Relaxed structures: I-42d AgInTe2(001) on Pm-3m Ca3SnO(100)

2 cells of AgInTe2(001) on 4 of Ca3SnO(100), with [1-10] along [001]; the film is strained by +4.7% and +4.7% in the plane and −7.5% along its normal. The learned potential PET-MAD placed the film on the substrate, for up to three pairs of terminations. DFT then relaxed up to 6 Å on each side of the interface, with the rest of the substrate held and the rest of the film rigid, and the same atoms of each slab alone.

The interface (14 Ag, 60 Ca, 14 In, 20 O, 20 Sn and 28 Te atoms), relaxed in r2SCAN+rVV10:
156
Lattice="0 9.6175 0 -9.6175 0 0 0 0 60.48" pbc="T T F"
O -2.347 2.407 7.664
Ca -0.239 2.405 7.714
Ca -2.869 4.805 7.679
O -2.347 7.216 7.664
Ca -0.239 7.213 7.714
Ca -2.869 9.614 7.679
Sn -0.009 0.001 9.793
Sn -0.009 4.81 9.793
Ca -6.953 2.404 9.896
Ca -2.686 2.403 9.95
Ca -6.953 7.213 9.896
Ca -2.686 7.212 9.95
Sn -4.825 0 10.127
Sn -4.825 4.809 10.127
Ca -0.005 2.406 12.229
Ca -0.005 7.215 12.229
Ca -7.229 0.001 12.316
O -7.233 2.403 12.304
Ca -7.229 4.81 12.316
O -7.233 7.212 12.304
Ca -2.39 0.001 12.355
Ca -4.811 2.406 12.444
O -2.388 2.403 12.381
Ca -2.39 4.809 12.355
Ca -4.811 7.214 12.444
O -2.388 7.212 12.381
Sn -4.809 0 14.741
Sn 0 0 14.741
Ca -7.213 2.404 14.741
Ca -2.404 2.404 14.741
Sn -4.809 4.809 14.741
Sn 0 4.809 14.741
Ca -7.213 7.213 14.741
Ca -2.404 7.213 14.741
Ca -7.213 0 17.146
Ca -2.404 0 17.146
O -7.213 2.404 17.146
Ca -4.809 2.404 17.146
O -2.404 2.404 17.146
Ca 0 2.404 17.146
Ca -7.213 4.809 17.146
Ca -2.404 4.809 17.146
O -7.213 7.213 17.146
Ca -4.809 7.213 17.146
O -2.404 7.213 17.146
Ca 0 7.213 17.146
Sn -4.809 0 19.55
Sn 0 0 19.55
Ca -7.213 2.404 19.55
Ca -2.404 2.404 19.55
Sn -4.809 4.809 19.55
Sn 0 4.809 19.55
Ca -7.213 7.213 19.55
Ca -2.404 7.213 19.55
Ca -7.213 0 21.954
Ca -2.404 0 21.954
O -7.213 2.404 21.954
Ca -4.809 2.404 21.954
O -2.404 2.404 21.954
Ca 0 2.404 21.954
Ca -7.213 4.809 21.954
Ca -2.404 4.809 21.954
O -7.213 7.213 21.954
Ca -4.809 7.213 21.954
O -2.404 7.213 21.954
Ca 0 7.213 21.954
Sn -4.809 0 24.359
Sn 0 0 24.359
Ca -7.213 2.404 24.359
Ca -2.404 2.404 24.359
Sn -4.809 4.809 24.359
Sn 0 4.809 24.359
Ca -7.213 7.213 24.359
Ca -2.404 7.213 24.359
Ca -9.614 2.356 26.69
O -7.18 2.404 26.725
Ca -7.149 4.815 26.735
Ca -2.439 4.838 26.709
O -2.399 7.223 26.733
Ca -9.6 7.286 26.717
Ca -2.421 9.609 26.722
Ca -4.827 2.335 26.783
O -2.478 2.432 26.77
O -7.194 7.193 26.755
Ca -4.801 7.271 26.826
Ca -7.205 9.598 26.784
Sn -0.002 4.786 28.787
Sn -0.029 0.056 28.926
Ca -7.271 2.346 29.212
Ca -2.308 2.252 29.182
Ca -2.181 7.336 29.232
Sn -4.746 9.528 29.194
Sn -4.694 4.882 29.274
Ca -7.388 7.288 29.403
O -6.154 5.76 30.618
O -7.396 2.408 31.463
Te -0.901 4.313 31.494
Ca -4.839 7.112 31.711
Ca -9.278 1.29 31.836
In -3.766 3.518 31.898
Ca -5.834 1.007 32
Ca -7.39 4.56 32.03
Te -7.882 8.066 32.449
In -1.261 7.504 32.614
Ag -0.785 3.462 34.514
Te -5.145 5.512 34.528
Ag -6.167 8.096 34.746
Te -0.649 0.806 34.786
Te -5.409 1.122 35.005
Te -0.494 6.068 35.095
In -7.876 1.055 36.302
Ag -2.943 1.073 36.348
Ag -7.429 5.89 36.272
In -2.975 5.844 36.356
Te -3.043 3.439 37.816
Te -7.843 3.458 37.815
Te -7.852 8.248 37.816
Te -3.035 8.267 37.815
Ag -5.442 3.448 39.285
In -0.634 3.447 39.282
In -5.443 8.256 39.282
Ag -0.633 8.257 39.285
Te -5.452 1.046 40.754
Te -0.622 1.042 40.757
Te -5.431 5.851 40.757
Te -0.643 5.854 40.754
Ag -7.843 1.045 42.221
In -3.037 1.044 42.219
In -7.846 5.853 42.219
Ag -3.034 5.854 42.221
Te -7.852 3.439 43.688
Te -3.035 3.458 43.687
Te -3.043 8.248 43.688
Te -7.843 8.267 43.687
In -5.443 3.447 45.154
Ag -0.633 3.448 45.157
Ag -5.442 8.257 45.157
In -0.634 8.256 45.154
Te -5.431 1.042 46.629
Te -0.643 1.046 46.626
Te -5.452 5.854 46.626
Te -0.622 5.851 46.629
In -7.868 0.997 48.081
Ag -3.014 1.346 48.097
In -3.06 5.805 48.081
Ag -7.823 6.154 48.097
Te -7.832 3.514 49.391
Te -3.023 8.323 49.391
Te -3.1 3.566 49.794
Te -7.909 8.374 49.794
In -0.564 4.171 50.793
In -5.373 8.98 50.793
Ag -6.078 2.47 51.122
Ag -1.269 7.279 51.122
Te -4.81 0.947 52.855
Te -0.002 5.756 52.855

The strained slab of I-42d AgInTe2(001) alone (14 Ag, 14 In and 28 Te atoms), relaxed in r2SCAN+rVV10:
56
Lattice="0 9.6175 0 -9.6175 0 0 0 0 35.84" pbc="T T F"
Te -0.261 7.313 6.781
Te -2.845 3.32 8.055
In -1.465 5.708 8.481
Ag -0.242 8.783 8.961
In -4.59 3.329 10.184
Ag -1.251 3.104 10.452
Te -5.489 0.833 10.822
Te -5.299 5.886 10.895
Te -0.581 0.606 11.149
Te -0.569 5.72 11.159
Ag -3.141 1.106 12.374
In -7.798 1.068 12.479
In -3.012 5.885 12.545
Ag -7.539 5.862 12.557
Te -3.016 3.447 13.985
Te -7.817 3.466 13.984
Te -7.825 8.255 13.985
Te -3.008 8.275 13.984
Ag -5.415 3.456 15.454
In -0.607 3.454 15.451
In -5.416 8.263 15.451
Ag -0.607 8.265 15.454
Te -0.596 1.049 16.926
Te -5.425 1.053 16.923
Te -5.404 5.858 16.926
Te -0.617 5.862 16.923
Ag -7.816 1.053 18.39
In -3.011 1.052 18.388
In -7.819 5.861 18.388
Ag -3.007 5.862 18.39
Te -7.825 3.447 19.857
Te -3.008 3.466 19.856
Te -7.817 8.275 19.856
Te -3.016 8.255 19.857
In -5.416 3.454 21.324
Ag -0.607 3.456 21.326
Ag -5.415 8.265 21.326
In -0.607 8.263 21.324
Te -5.404 1.049 22.798
Te -0.617 1.053 22.795
Te -5.425 5.862 22.795
Te -0.596 5.858 22.798
In -7.842 1.004 24.25
Ag -2.988 1.353 24.266
In -3.033 5.813 24.25
Ag -7.796 6.162 24.266
Te -7.806 3.522 25.561
Te -2.997 8.331 25.561
Te -3.074 3.573 25.964
Te -7.882 8.382 25.964
In -0.538 4.179 26.962
In -5.346 8.988 26.962
Ag -6.051 2.478 27.291
Ag -1.243 7.287 27.291
Te -4.784 0.955 29.024
Te -9.592 5.763 29.024
